Relaxed structures from a DFT study of C2H4 adsorbed on β-Si3N4(0001) with 6.0 OH and 6.0 NH per nm²

They can include metastable forms and reference structures, such as a clean host or a free molecule. Learned potentials proposed many of the starting structures, and made any amorphous part.

A slab (C2H40N60O9Si45), relaxed in r2SCAN+rVV10 with the first 60 atoms held:
156
Lattice="13.1581 0 0 -6.5791 11.3953 0 0 0 29" pbc="T T F"
H 10.907 0.976 5
H 6.859 1.361 5
H 1.971 1.461 5
H 4.328 4.775 5
H 0.28 5.159 5
H 8.55 5.26 5
H -2.251 8.573 5
H 6.859 8.957 5
H 1.971 9.058 5
H 4.546 1.866 5.36
H -0.657 2.727 5.36
H 9.268 3.005 5.359
H -2.033 5.664 5.36
H 5.922 6.525 5.36
H 2.689 6.803 5.359
H 4.546 9.463 5.36
H -0.657 10.323 5.36
H -3.89 10.602 5.359
N 8.772 0 6.197
Si 10.487 0.212 6.197
Si 7.731 1.379 6.197
Si 1.52 2.207 6.197
N -0.203 2.392 6.197
N 4.609 2.426 6.197
N 8.752 2.779 6.197
N 2.193 3.798 6.197
Si 3.908 4.011 6.197
Si 1.152 5.177 6.197
Si 8.099 6.006 6.197
N -1.97 6.225 6.197
N 6.376 6.191 6.197
N 2.173 6.577 6.197
N -4.386 7.597 6.197
Si -2.672 7.809 6.197
Si 7.731 8.975 6.197
Si 1.52 9.804 6.197
N -0.203 9.989 6.197
N 4.609 10.023 6.197
N -4.406 10.375 6.197
N 4.386 0 7.649
N 10.985 1.02 7.649
N 1.97 1.372 7.649
N 6.782 1.406 7.649
Si 5.059 1.591 7.649
Si -1.152 2.42 7.649
Si 9.251 3.586 7.649
N -2.193 3.799 7.649
N 4.406 4.818 7.649
N 0.203 5.205 7.649
N 8.549 5.171 7.649
Si -1.52 5.389 7.649
Si 5.427 6.218 7.649
Si 2.672 7.384 7.649
N 4.386 7.597 7.649
N -2.173 8.617 7.649
N 1.97 8.969 7.649
N 6.782 9.003 7.649
Si 5.059 9.188 7.649
Si -1.152 10.017 7.649
Si -3.908 11.183 7.649
N 8.772 0 9.121
Si 10.492 0.198 9.098
Si 7.739 1.391 9.098
Si 1.507 2.211 9.099
N -0.22 2.396 9.102
N 4.613 2.409 9.1
N 8.767 2.79 9.1
N 2.193 3.8 9.114
Si 3.913 3.997 9.097
Si 1.161 5.189 9.097
Si 8.085 6.008 9.098
N -1.967 6.206 9.1
N 6.359 6.195 9.099
N 2.185 6.59 9.1
N -4.385 7.597 9.12
Si -2.665 7.795 9.099
Si 7.74 8.987 9.097
Si 1.503 9.806 9.098
N -0.223 9.995 9.101
N 4.612 10.005 9.099
N -4.396 10.39 9.1
N 6.798 1.427 10.549
N 4.417 4.794 10.545
N 0.218 5.227 10.547
N 8.524 5.172 10.549
N 1.941 8.973 10.55
N 6.795 9.012 10.542
N 10.997 0.992 10.552
N 1.95 1.383 10.552
Si 5.076 1.587 10.564
Si -1.16 2.401 10.568
Si 9.247 3.602 10.564
Si -1.502 5.386 10.564
Si 5.416 6.203 10.562
Si 2.663 7.403 10.564
N -2.163 8.591 10.551
Si 5.077 9.181 10.56
Si -1.169 10.004 10.566
Si -3.921 11.201 10.569
N 4.382 0.001 10.666
N -2.189 3.795 10.668
N 4.384 7.595 10.662
Si 10.469 0.218 12.017
Si 7.73 1.358 12.016
Si 1.544 2.216 12.02
N -0.163 2.404 11.982
N 4.572 2.449 11.97
N 8.758 2.731 11.969
Si 3.89 4.024 12.011
Si 1.151 5.159 12.011
Si 8.116 6.011 12.017
N -2.014 6.245 11.968
N 6.412 6.211 11.969
N 2.174 6.537 11.971
Si -2.692 7.824 12.019
Si 7.725 8.95 12.01
Si 1.533 9.813 12.017
N -0.17 10.016 11.971
N 4.564 10.036 11.968
N -4.43 10.328 11.952
N 2.193 3.804 12.12
N 8.769 7.593 12.15
N 2.192 11.394 12.145
H 4.11 1.83 12.636
H 9.527 2.639 12.634
H -0.462 3.128 12.637
H -2.476 5.624 12.632
H 2.945 6.439 12.632
H 6.11 6.929 12.628
H 4.093 9.414 12.625
H -0.477 10.726 12.635
H -3.745 10.358 12.703
H 11.845 1.404 13.229
H 6.024 1.963 13.243
H 5.257 5.202 13.248
H -0.556 5.75 13.248
H 1.87 8.034 13.246
H 6.006 9.534 13.22
O 10.932 1.083 13.322
O 6.749 1.322 13.32
O 2.122 1.472 13.349
H 8.447 4.233 13.251
O 4.339 4.894 13.316
O 0.17 5.11 13.315
O 8.639 5.182 13.322
O -2.225 8.675 13.33
O 6.727 8.887 13.303
H -1.31 8.988 13.251
O 2.059 8.984 13.32
H 1.78 0.615 13.636
H -4.322 9.354 15.092
C -4.328 10.373 15.462
H 6.735 10.541 15.564
H -3.362 10.837 15.631
C -5.461 11.016 15.716
H 1.113 0.635 16.1

A slab (C2H40N60O9Si45), relaxed in r2SCAN+rVV10 with the first 60 atoms held:
156
Lattice="13.1581 0 0 -6.5791 11.3953 0 0 0 29" pbc="T T F"
H 10.907 0.976 5
H 6.859 1.361 5
H 1.971 1.461 5
H 4.328 4.775 5
H 0.28 5.159 5
H 8.55 5.26 5
H -2.251 8.573 5
H 6.859 8.957 5
H 1.971 9.058 5
H 4.546 1.866 5.36
H -0.657 2.727 5.36
H 9.268 3.005 5.359
H -2.033 5.664 5.36
H 5.922 6.525 5.36
H 2.689 6.803 5.359
H 4.546 9.463 5.36
H -0.657 10.323 5.36
H -3.89 10.602 5.359
N 8.772 0 6.197
Si 10.487 0.212 6.197
Si 7.731 1.379 6.197
Si 1.52 2.207 6.197
N -0.203 2.392 6.197
N 4.609 2.426 6.197
N 8.752 2.779 6.197
N 2.193 3.798 6.197
Si 3.908 4.011 6.197
Si 1.152 5.177 6.197
Si 8.099 6.006 6.197
N -1.97 6.225 6.197
N 6.376 6.191 6.197
N 2.173 6.577 6.197
N -4.386 7.597 6.197
Si -2.672 7.809 6.197
Si 7.731 8.975 6.197
Si 1.52 9.804 6.197
N -0.203 9.989 6.197
N 4.609 10.023 6.197
N -4.406 10.375 6.197
N 4.386 0 7.649
N 10.985 1.02 7.649
N 1.97 1.372 7.649
N 6.782 1.406 7.649
Si 5.059 1.591 7.649
Si -1.152 2.42 7.649
Si 9.251 3.586 7.649
N -2.193 3.799 7.649
N 4.406 4.818 7.649
N 0.203 5.205 7.649
N 8.549 5.171 7.649
Si -1.52 5.389 7.649
Si 5.427 6.218 7.649
Si 2.672 7.384 7.649
N 4.386 7.597 7.649
N -2.173 8.617 7.649
N 1.97 8.969 7.649
N 6.782 9.003 7.649
Si 5.059 9.188 7.649
Si -1.152 10.017 7.649
Si -3.908 11.183 7.649
N 8.772 0.002 9.115
Si 10.492 0.199 9.097
Si 7.74 1.391 9.097
Si 1.506 2.209 9.098
N -0.22 2.396 9.099
N 4.612 2.407 9.1
N 8.764 2.792 9.1
N 2.194 3.798 9.12
Si 3.914 3.997 9.099
Si 1.161 5.189 9.097
Si 8.082 6.008 9.098
N -1.967 6.206 9.099
N 6.356 6.197 9.101
N 2.184 6.591 9.1
N -4.386 7.597 9.121
Si -2.666 7.795 9.098
Si 7.739 8.987 9.098
Si 1.507 9.807 9.099
N -0.22 9.993 9.102
N 4.613 10.005 9.1
N -4.391 10.387 9.1
N 10.997 0.996 10.545
N 1.945 1.374 10.549
N 6.797 1.429 10.546
N 0.216 5.213 10.542
N 8.52 5.175 10.55
N 6.798 9.024 10.549
Si 5.077 1.588 10.564
Si -1.163 2.405 10.562
Si 9.242 3.605 10.564
N 4.416 4.792 10.55
Si -1.502 5.382 10.56
Si 5.41 6.205 10.566
Si 2.658 7.402 10.569
N -2.162 8.589 10.551
N 1.95 8.979 10.552
Si 5.076 9.184 10.564
Si -1.16 9.998 10.568
Si -3.911 11.199 10.564
N 10.963 3.796 10.662
N 4.382 7.598 10.666
N -2.189 11.392 10.668
Si 10.469 0.225 12.011
Si 7.731 1.36 12.011
Si 1.537 2.213 12.017
N -0.167 2.412 11.969
N 4.565 2.446 11.968
N 8.753 2.738 11.971
Si 3.887 4.025 12.019
Si 1.147 5.152 12.01
Si 8.113 6.015 12.017
N -2.014 6.238 11.968
N 6.41 6.217 11.971
N 2.15 6.529 11.952
Si -2.69 7.815 12.016
Si 7.73 8.954 12.016
Si 1.544 9.813 12.02
N -0.164 10.001 11.982
N 4.572 10.046 11.97
N -4.4 10.327 11.969
N 8.772 0.006 12.12
N 8.771 7.595 12.145
N 2.19 3.794 12.15
H 4.103 1.825 12.632
H 9.525 2.64 12.632
H -0.469 3.131 12.628
H -2.486 5.616 12.625
H 6.103 6.928 12.635
H 4.109 9.427 12.635
H -3.631 10.236 12.633
H -0.463 10.725 12.636
H 2.834 6.558 12.703
H 11.836 1.404 13.248
H 6.023 1.952 13.247
H 8.45 4.236 13.246
H -0.573 5.734 13.22
H -1.314 9.001 13.229
H 6.023 9.56 13.242
H 1.868 0.434 13.251
O 10.918 1.095 13.317
O 6.749 1.311 13.315
O 2.06 1.383 13.322
O 4.355 4.877 13.33
O 0.148 5.088 13.303
H 5.27 5.189 13.25
O 8.638 5.186 13.32
O -2.227 8.68 13.321
O 6.749 8.918 13.32
O 2.12 9.067 13.349
H 1.778 8.21 13.633
H 2.257 5.547 15.091
C 2.253 6.566 15.459
H 0.158 6.736 15.574
H 3.22 7.03 15.621
C 1.122 7.211 15.719
H 1.119 8.226 16.101

A slab (C2H40N60O9Si45), relaxed in r2SCAN+rVV10 with the first 60 atoms held:
156
Lattice="13.1581 0 0 -6.5791 11.3953 0 0 0 29" pbc="T T F"
H 10.907 0.976 5
H 6.859 1.361 5
H 1.971 1.461 5
H 4.328 4.775 5
H 0.28 5.159 5
H 8.55 5.26 5
H -2.251 8.573 5
H 6.859 8.957 5
H 1.971 9.058 5
H 4.546 1.866 5.36
H -0.657 2.727 5.36
H 9.268 3.005 5.359
H -2.033 5.664 5.36
H 5.922 6.525 5.36
H 2.689 6.803 5.359
H 4.546 9.463 5.36
H -0.657 10.323 5.36
H -3.89 10.602 5.359
N 8.772 0 6.197
Si 10.487 0.212 6.197
Si 7.731 1.379 6.197
Si 1.52 2.207 6.197
N -0.203 2.392 6.197
N 4.609 2.426 6.197
N 8.752 2.779 6.197
N 2.193 3.798 6.197
Si 3.908 4.011 6.197
Si 1.152 5.177 6.197
Si 8.099 6.006 6.197
N -1.97 6.225 6.197
N 6.376 6.191 6.197
N 2.173 6.577 6.197
N -4.386 7.597 6.197
Si -2.672 7.809 6.197
Si 7.731 8.975 6.197
Si 1.52 9.804 6.197
N -0.203 9.989 6.197
N 4.609 10.023 6.197
N -4.406 10.375 6.197
N 4.386 0 7.649
N 10.985 1.02 7.649
N 1.97 1.372 7.649
N 6.782 1.406 7.649
Si 5.059 1.591 7.649
Si -1.152 2.42 7.649
Si 9.251 3.586 7.649
N -2.193 3.799 7.649
N 4.406 4.818 7.649
N 0.203 5.205 7.649
N 8.549 5.171 7.649
Si -1.52 5.389 7.649
Si 5.427 6.218 7.649
Si 2.672 7.384 7.649
N 4.386 7.597 7.649
N -2.173 8.617 7.649
N 1.97 8.969 7.649
N 6.782 9.003 7.649
Si 5.059 9.188 7.649
Si -1.152 10.017 7.649
Si -3.908 11.183 7.649
N 8.772 0 9.121
Si 10.493 0.198 9.098
Si 7.74 1.39 9.098
Si 1.504 2.21 9.098
N -0.222 2.398 9.1
N 4.614 2.409 9.1
N 8.766 2.791 9.099
N 2.193 3.799 9.12
Si 3.914 3.997 9.098
Si 1.161 5.19 9.098
Si 8.084 6.008 9.097
N -1.965 6.207 9.1
N 6.358 6.195 9.1
N 2.188 6.59 9.101
N -4.386 7.596 9.116
Si -2.666 7.795 9.097
Si 7.739 8.986 9.099
Si 1.504 9.806 9.098
N -0.221 9.996 9.098
N 4.615 10.006 9.101
N -4.395 10.388 9.101
N 10.99 0.998 10.548
N 1.941 1.377 10.55
N 4.416 4.794 10.55
N 0.221 5.227 10.55
N 8.523 5.173 10.547
N -2.161 8.593 10.546
N 1.94 8.972 10.55
N 6.799 1.429 10.55
Si 5.078 1.588 10.564
Si -1.166 2.405 10.563
Si 9.244 3.603 10.563
Si -1.499 5.386 10.564
Si 5.416 6.205 10.564
Si 2.667 7.405 10.564
N 6.801 9.02 10.552
Si 5.08 9.187 10.569
Si -1.167 10.006 10.56
Si -3.917 11.203 10.564
N 4.382 0.002 10.662
N -2.193 3.799 10.663
N 4.388 7.598 10.664
Si 10.47 0.221 12.017
Si 7.73 1.359 12.018
Si 1.536 2.219 12.016
N -0.168 2.421 11.969
N 4.568 2.446 11.97
N 8.756 2.734 11.97
Si 3.891 4.022 12.017
Si 1.153 5.159 12.016
Si 8.119 6.016 12.013
N -2.005 6.244 11.97
N 6.415 6.215 11.97
N 2.18 6.533 11.971
Si -2.685 7.82 12.012
Si 7.733 8.954 12.017
Si 1.533 9.815 12.017
N -0.17 10.026 11.963
N 4.574 10.051 11.963
N -4.406 10.334 11.973
N 2.193 3.8 12.144
N -4.38 7.596 12.127
N 8.771 -0.001 12.152
H 4.104 1.825 12.634
H 9.527 2.641 12.631
H -0.473 3.135 12.631
H -2.473 5.625 12.633
H 2.951 6.442 12.632
H 6.111 6.926 12.635
H -3.634 10.239 12.633
H -0.477 10.734 12.628
H 4.202 9.441 12.69
H 1.874 0.438 13.24
H 11.84 1.409 13.242
H 5.264 5.203 13.246
H 1.837 8.02 13.218
O 10.922 1.103 13.316
O 6.75 1.322 13.323
O 2.059 1.388 13.32
H 6.026 1.964 13.254
H 8.453 4.242 13.252
O 4.347 4.893 13.32
O 0.174 5.119 13.321
O 8.647 5.191 13.318
H -0.553 5.759 13.251
O -2.234 8.691 13.316
O 6.801 8.859 13.349
H -1.316 9 13.251
O 2.014 8.969 13.324
H 6.089 9.501 13.46
H 3.403 10.381 15.139
H 3.712 7.946 15.165
C 4.504 8.617 15.478
C 4.333 9.933 15.466
H 5.432 8.165 15.807
H 5.112 10.612 15.797
